Relaxed structures from a DFT study of C2H4 adsorbed on bare CoSi2(111), ending in a Si-Co-Si trilayer

They can include metastable forms and reference structures, such as a clean host or a free molecule. Learned potentials proposed many of the starting structures, and made any amorphous part.

A slab (C2Co27H4Si54), relaxed in r2SCAN+rVV10 with the first 27 atoms held:
87
Lattice="11.2586 0 0 -5.6293 9.7502 0 0 0 29" pbc="T T F"
Si 0 0 5
Si 3.753 0 5
Si 7.506 0 5
Si -1.876 3.25 5
Si 1.876 3.25 5
Si 5.629 3.25 5
Si -3.753 6.5 5
Si 0 6.5 5
Si 3.753 6.5 5
Co 0 2.167 5.766
Co 3.753 2.167 5.766
Co 7.506 2.167 5.766
Co -1.876 5.417 5.766
Co 1.876 5.417 5.766
Co 5.629 5.417 5.766
Co -3.753 8.667 5.766
Co 0 8.667 5.766
Co 3.753 8.667 5.766
Si 1.876 1.083 6.532
Si 5.629 1.083 6.532
Si 9.382 1.083 6.532
Si 0 4.333 6.532
Si 3.753 4.333 6.532
Si 7.506 4.333 6.532
Si -1.876 7.583 6.532
Si 1.876 7.583 6.532
Si 5.629 7.583 6.532
Si 0.007 2.179 8.049
Si 3.732 2.152 8.041
Si 7.489 2.163 8.038
Si -1.94 5.376 8.03
Si 1.926 5.365 8.016
Si 5.621 5.399 8.039
Si -3.739 8.664 8.047
Si -0.018 8.732 8.015
Si 3.827 8.709 8.029
Co 9.395 1.102 8.841
Co 1.96 7.628 8.753
Co 5.653 7.579 8.84
Co 1.866 1.073 8.855
Co 5.606 1.083 8.881
Co 3.744 4.308 8.883
Co 7.472 4.309 8.873
Co -0.025 4.363 8.918
Co -1.864 7.541 8.914
Si 0.106 6.56 9.132
Si 7.516 0.011 9.538
Si 3.772 6.498 9.537
Si 9.342 3.225 9.65
Si 7.465 6.47 9.649
Si 1.863 3.216 9.658
Si 5.602 3.23 9.689
Si -1.908 9.746 9.657
Si 5.622 9.741 9.651
Si 1.769 7.514 11.042
Si 9.328 1.043 11.128
Si 5.574 7.545 11.128
Si 5.543 1.048 11.19
Si 1.841 1.054 11.16
Si -0.065 4.136 11.216
Si 3.686 4.262 11.194
Si 7.425 4.277 11.159
Co -0.244 6.349 11.216
Si -2.071 7.611 11.215
Co 3.63 6.46 11.8
Co 1.786 9.653 11.802
Co 1.812 3.223 11.97
Co 5.562 3.203 12.008
Co 9.306 3.171 11.974
Co 7.405 6.462 11.971
Co -1.923 9.695 11.968
Co 5.573 9.711 11.951
Si 3.699 8.629 12.448
Si -1.987 5.347 12.463
Si 1.603 5.504 12.5
Si -0.056 8.373 12.501
Si -0.052 2.093 12.647
Si 3.662 2.108 12.643
Si 7.446 2.067 12.563
Si 5.518 5.406 12.559
Si -3.838 8.649 12.646
C 1.11 6.237 14.224
C 0.336 7.58 14.225
H 0.486 5.455 14.673
H -0.652 7.434 14.678
H 2.015 6.307 14.831
H 0.852 8.329 14.829

A slab (C2Co27H4Si54), relaxed in r2SCAN+rVV10 with the first 27 atoms held:
87
Lattice="11.2586 0 0 -5.6293 9.7502 0 0 0 29" pbc="T T F"
Si 0 0 5
Si 3.753 0 5
Si 7.506 0 5
Si -1.876 3.25 5
Si 1.876 3.25 5
Si 5.629 3.25 5
Si -3.753 6.5 5
Si 0 6.5 5
Si 3.753 6.5 5
Co 0 2.167 5.766
Co 3.753 2.167 5.766
Co 7.506 2.167 5.766
Co -1.876 5.417 5.766
Co 1.876 5.417 5.766
Co 5.629 5.417 5.766
Co -3.753 8.667 5.766
Co 0 8.667 5.766
Co 3.753 8.667 5.766
Si 1.876 1.083 6.532
Si 5.629 1.083 6.532
Si 9.382 1.083 6.532
Si 0 4.333 6.532
Si 3.753 4.333 6.532
Si 7.506 4.333 6.532
Si -1.876 7.583 6.532
Si 1.876 7.583 6.532
Si 5.629 7.583 6.532
Si -0.001 2.193 8.047
Si 3.749 2.161 8.037
Si 7.513 2.171 8.037
Si -1.879 5.413 8.026
Si 1.876 5.412 8.035
Si 5.64 5.416 8.037
Si -3.728 8.649 8.047
Si -0.001 8.664 8.035
Si 3.741 8.656 8.05
Co 1.871 1.077 8.825
Co 5.63 1.081 8.827
Co 9.389 1.084 8.835
Co 3.754 4.33 8.828
Co 7.513 4.333 8.84
Co 5.639 7.583 8.836
Co -0.004 4.368 8.875
Co -1.844 7.557 8.875
Co 1.852 7.565 8.881
Si 7.509 0.005 9.604
Si -1.874 3.248 9.641
Si 1.876 3.248 9.612
Si 5.637 3.25 9.618
Si -3.749 6.497 9.642
Si 3.763 6.496 9.604
Si -5.628 9.748 9.637
Si -1.876 9.745 9.611
Si 0.003 6.498 9.732
Si 1.874 1.075 11.121
Si 5.63 1.123 11.106
Si 9.387 1.08 11.132
Si 3.794 4.303 11.107
Si 7.502 4.323 11.124
Si 5.636 7.577 11.133
Si 0.001 4.357 11.166
Si -1.849 7.562 11.166
Si 1.873 7.574 11.175
Co -1.856 3.241 11.94
Co 1.882 3.251 11.894
Co 5.642 3.251 11.925
Co -3.744 6.514 11.94
Co 3.748 6.481 11.887
Co -1.868 9.747 11.893
Co 1.863 9.747 11.887
Co 5.63 9.746 11.936
Co 0.018 6.507 12.26
Si 1.94 5.353 12.548
Si -0.019 8.751 12.548
Si 0.02 2.153 12.584
Si 3.751 2.163 12.577
Si 7.515 2.162 12.585
Si -1.979 5.352 12.582
Si 5.633 5.423 12.585
Si -3.753 8.687 12.585
Si 3.753 8.663 12.556
C 0.736 6.056 14.159
C -0.016 7.354 14.157
H 0.211 5.204 14.585
H 1.713 6.184 14.64
H -1.018 7.323 14.581
H 0.579 8.138 14.639

A slab (C2Co27H4Si54), relaxed in r2SCAN+rVV10 with the first 27 atoms held:
87
Lattice="11.2586 0 0 -5.6293 9.7502 0 0 0 29" pbc="T T F"
Si 0 0 5
Si 3.753 0 5
Si 7.506 0 5
Si -1.876 3.25 5
Si 1.876 3.25 5
Si 5.629 3.25 5
Si -3.753 6.5 5
Si 0 6.5 5
Si 3.753 6.5 5
Co 0 2.167 5.766
Co 3.753 2.167 5.766
Co 7.506 2.167 5.766
Co -1.876 5.417 5.766
Co 1.876 5.417 5.766
Co 5.629 5.417 5.766
Co -3.753 8.667 5.766
Co 0 8.667 5.766
Co 3.753 8.667 5.766
Si 1.876 1.083 6.532
Si 5.629 1.083 6.532
Si 9.382 1.083 6.532
Si 0 4.333 6.532
Si 3.753 4.333 6.532
Si 7.506 4.333 6.532
Si -1.876 7.583 6.532
Si 1.876 7.583 6.532
Si 5.629 7.583 6.532
Si 0.032 2.181 8.049
Si 3.75 2.174 8.029
Si 7.492 2.171 8.043
Si -1.872 5.43 8.042
Si 1.884 5.405 8.029
Si 5.629 5.412 8.03
Si 3.753 8.647 8.044
Si -3.736 8.658 8.042
Si -0.005 8.661 8.031
Co 9.396 1.087 8.815
Co 3.757 4.332 8.838
Co 7.503 4.337 8.838
Co 5.636 7.573 8.838
Co 1.903 1.075 8.856
Co 5.604 1.075 8.852
Co 0.01 4.353 8.856
Co -1.857 7.59 8.89
Co 1.86 7.56 8.854
Si 7.511 0 9.539
Si 1.884 3.25 9.643
Si -1.87 3.258 9.611
Si 5.628 3.256 9.632
Si -3.751 6.497 9.645
Si 3.762 6.49 9.633
Si -5.616 9.746 9.61
Si 0 6.491 9.711
Si -1.879 9.747 9.711
Si 5.62 1.123 11.125
Si 9.402 1.086 11.106
Si 3.76 4.329 11.126
Si 7.498 4.328 11.126
Si 1.913 7.541 11.128
Si 5.628 7.566 11.127
Si 1.918 1.065 11.154
Si 0.011 4.366 11.154
Si -1.868 7.58 11.17
Co 1.879 9.744 11.798
Co 0.004 0.008 11.898
Co -1.862 3.238 11.899
Co 1.869 3.239 11.934
Co 5.631 3.249 11.942
Co -3.739 6.501 11.948
Co 3.759 6.491 11.943
Co 3.771 0 12.112
Co 0.013 6.506 12.112
Si 0.055 8.693 12.439
Si 7.525 2.157 12.537
Si 3.758 8.681 12.536
Si -0.009 2.158 12.576
Si 3.74 2.232 12.608
Si -1.926 5.352 12.563
Si 1.929 5.366 12.607
Si 5.637 5.417 12.619
Si -3.828 8.648 12.563
C -0.075 7.711 14.125
C -0.856 9.069 14.126
H -0.678 6.903 14.517
H -1.859 8.954 14.515
H 5.306 0.13 14.617
H 0.895 7.764 14.614

A slab (C2Co27H4Si54), relaxed in rev-vdW-DF2 with the first 27 atoms held:
87
Lattice="11.3464 0 0 -5.6732 9.8263 0 0 0 29.2262" pbc="T T F"
Si 0 0 5.039
Si 3.782 0 5.039
Si 7.564 0 5.039
Si -1.891 3.275 5.039
Si 1.891 3.275 5.039
Si 5.673 3.275 5.039
Si -3.782 6.551 5.039
Si 0 6.551 5.039
Si 3.782 6.551 5.039
Co 0 2.184 5.811
Co 3.782 2.184 5.811
Co 7.565 2.184 5.811
Co -1.891 5.459 5.811
Co 1.891 5.459 5.811
Co 5.673 5.459 5.811
Co -3.782 8.735 5.811
Co 0 8.735 5.811
Co 3.782 8.735 5.811
Si 1.891 1.091 6.583
Si 5.673 1.091 6.583
Si 9.455 1.091 6.583
Si 0 4.367 6.583
Si 3.782 4.367 6.583
Si 7.564 4.367 6.583
Si -1.891 7.642 6.583
Si 1.891 7.642 6.583
Si 5.673 7.642 6.583
Si 0.009 2.19 8.111
Si 3.763 2.169 8.102
Si 7.551 2.179 8.101
Si -1.952 5.419 8.095
Si 1.938 5.407 8.083
Si 5.668 5.443 8.102
Si -3.772 8.737 8.109
Si -0.019 8.797 8.082
Si 3.855 8.775 8.093
Co 1.975 7.687 8.828
Co 1.883 1.083 8.927
Co 9.472 1.109 8.914
Co 7.531 4.342 8.947
Co 5.698 7.641 8.913
Co 5.652 1.094 8.951
Co 3.777 4.342 8.954
Co -0.024 4.386 8.981
Co -1.888 7.606 8.974
Si 0.1 6.607 9.23
Si 7.575 0.012 9.628
Si 3.802 6.548 9.625
Si 1.881 3.245 9.741
Si 9.416 3.25 9.733
Si 7.525 6.52 9.732
Si -1.918 9.823 9.738
Si 5.671 9.819 9.738
Si 5.65 3.257 9.777
Si 1.786 7.573 11.14
Si 9.405 1.049 11.222
Si 5.621 7.607 11.222
Si 1.869 1.068 11.254
Si 5.601 1.065 11.276
Si -0.056 4.172 11.3
Si 3.731 4.3 11.281
Si 7.492 4.314 11.254
Co -0.236 6.4 11.34
Si -2.074 7.674 11.297
Co 3.664 6.51 11.905
Co 1.804 9.73 11.911
Co 5.617 3.233 12.114
Co 9.387 3.194 12.073
Co 1.841 3.259 12.071
Co 7.47 6.519 12.07
Co -1.919 9.776 12.068
Co 5.63 9.792 12.053
Si -1.998 5.389 12.597
Si 1.622 5.554 12.623
Si -0.044 8.441 12.624
Si 3.736 8.7 12.591
Si 7.511 2.084 12.705
Si 5.568 5.453 12.7
Si -0.041 2.118 12.776
Si 3.702 2.129 12.778
Si -3.853 8.72 12.772
C 1.134 6.301 14.356
C 0.317 7.62 14.352
H 0.548 5.501 14.841
H -0.69 7.436 14.766
H 2.063 6.413 14.935
H 0.792 8.381 14.99

A slab (C2Co27H4Si54), relaxed in vdW-DF2 with the first 27 atoms held:
87
Lattice="11.6053 0 0 -5.8027 10.0505 0 0 0 29.8932" pbc="T T F"
Si 0 0 5.154
Si 3.869 0 5.154
Si 7.737 0 5.154
Si -1.934 3.35 5.154
Si 1.934 3.35 5.154
Si 5.802 3.35 5.154
Si -3.869 6.7 5.154
Si 0 6.7 5.154
Si 3.869 6.7 5.154
Co 0 2.234 5.944
Co 3.869 2.234 5.944
Co 7.737 2.234 5.944
Co -1.934 5.584 5.944
Co 1.934 5.584 5.944
Co 5.802 5.584 5.944
Co -3.869 8.934 5.944
Co 0 8.934 5.944
Co 3.869 8.934 5.944
Si 1.934 1.116 6.733
Si 5.802 1.116 6.733
Si 9.671 1.116 6.733
Si 0 4.466 6.733
Si 3.869 4.466 6.733
Si 7.737 4.466 6.733
Si -1.934 7.817 6.733
Si 1.934 7.817 6.733
Si 5.802 7.817 6.733
Si 0.018 2.235 8.29
Si 3.848 2.216 8.279
Si 7.73 2.228 8.284
Si -1.986 5.549 8.274
Si 1.97 5.537 8.27
Si 5.799 5.573 8.285
Si -3.857 8.944 8.289
Si -0.021 8.983 8.269
Si 3.941 8.973 8.276
Co 2.019 7.863 9.041
Co 1.931 1.109 9.139
Co 9.696 1.134 9.12
Co 5.832 7.822 9.119
Co 5.781 1.117 9.154
Co 3.862 4.44 9.159
Co 7.709 4.445 9.153
Co -0.026 4.475 9.183
Co -1.94 7.782 9.181
Si 0.101 6.755 9.483
Si 7.753 0.015 9.842
Si 3.892 6.7 9.837
Si 1.922 3.322 9.978
Si 5.784 3.333 10.007
Si 9.637 3.321 9.965
Si 7.696 6.677 9.965
Si -1.958 10.045 9.975
Si 5.804 10.044 9.973
Si 1.811 7.738 11.433
Si 1.932 1.101 11.529
Si 5.742 1.117 11.535
Si 9.62 1.068 11.488
Si 3.848 4.391 11.543
Si 7.678 4.42 11.515
Si 5.741 7.779 11.488
Si -0.046 4.281 11.581
Co -0.246 6.547 11.634
Si -2.109 7.852 11.582
Co 3.744 6.656 12.166
Co 1.845 9.953 12.172
Co 9.612 3.264 12.349
Co 7.638 6.679 12.348
Co 5.772 10.023 12.332
Co 5.768 3.317 12.388
Co 1.903 3.352 12.356
Co -1.932 10.007 12.354
Si -2.081 5.494 12.939
Si 1.657 5.697 12.945
Si -0.032 8.625 12.947
Si 3.834 8.908 12.908
Si 7.693 2.13 13.023
Si 5.693 5.585 13.018
Si -0.03 2.182 13.088
Si 3.802 2.189 13.099
Si -3.922 8.929 13.086
C 1.133 6.438 14.693
C 0.351 7.801 14.695
H 0.515 5.661 15.154
H -0.63 7.662 15.161
H 2.042 6.521 15.293
H 0.886 8.544 15.29

A slab (C2Co27H4Si54), relaxed in RPBE with the first 27 atoms held:
87
Lattice="11.4353 0 0 -5.7177 9.9033 0 0 0 29.4553" pbc="T T F"
Si 0 0 5.079
Si 3.812 0 5.079
Si 7.624 0 5.079
Si -1.905 3.301 5.079
Si 1.905 3.301 5.079
Si 5.717 3.301 5.079
Si -3.812 6.602 5.079
Si 0 6.602 5.079
Si 3.812 6.602 5.079
Co 0 2.201 5.856
Co 3.812 2.201 5.856
Co 7.624 2.201 5.856
Co -1.906 5.502 5.856
Co 1.905 5.502 5.856
Co 5.717 5.502 5.856
Co -3.812 8.803 5.856
Co 0 8.803 5.856
Co 3.812 8.803 5.856
Si 1.905 1.1 6.635
Si 5.717 1.1 6.635
Si 9.529 1.1 6.635
Si 0 4.401 6.635
Si 3.812 4.401 6.635
Si 7.624 4.401 6.635
Si -1.906 7.702 6.635
Si 1.905 7.702 6.635
Si 5.717 7.702 6.635
Si 1.955 5.449 8.143
Si -0.018 8.868 8.143
Si 0.011 2.211 8.175
Si 3.791 2.186 8.164
Si 7.608 2.197 8.164
Si -1.968 5.461 8.156
Si 5.711 5.484 8.165
Si -3.797 8.804 8.173
Si 3.89 8.847 8.155
Co 1.998 7.751 8.893
Co 1.899 1.091 8.999
Co 5.693 1.102 9.022
Co 9.546 1.121 8.98
Co 3.805 4.374 9.024
Co 7.589 4.376 9.015
Co 5.746 7.699 8.979
Co -0.023 4.425 9.056
Co -1.897 7.662 9.051
Si 0.109 6.663 9.285
Si 7.636 0.015 9.691
Si 3.835 6.599 9.689
Si 1.893 3.268 9.817
Si 9.489 3.276 9.805
Si 7.585 6.571 9.804
Si -1.935 9.898 9.816
Si 5.714 9.895 9.804
Si 5.693 3.281 9.85
Si 1.793 7.628 11.22
Si 1.881 1.074 11.345
Si 9.473 1.058 11.304
Si 7.545 4.345 11.337
Si 5.661 7.661 11.304
Si 5.636 1.074 11.364
Si -0.062 4.2 11.392
Si 3.755 4.327 11.369
Co -0.247 6.446 11.41
Si -2.099 7.732 11.391
Co 3.684 6.557 11.986
Co 1.809 9.802 11.99
Co 5.667 9.865 12.135
Co 9.455 3.217 12.166
Co 1.85 3.286 12.169
Co 5.657 3.257 12.209
Co 7.521 6.566 12.163
Co -1.934 9.846 12.169
Si 3.761 8.766 12.64
Si -2.018 5.43 12.657
Si 1.617 5.606 12.711
Si -0.047 8.482 12.715
Si -0.048 2.127 12.847
Si 7.566 2.095 12.768
Si 5.603 5.495 12.765
Si -3.892 8.787 12.845
Si 3.725 2.142 12.851
C 1.137 6.345 14.469
C 0.358 7.695 14.471
H 0.528 5.558 14.939
H -0.628 7.559 14.943
H 2.064 6.425 15.054
H 0.891 8.457 15.055
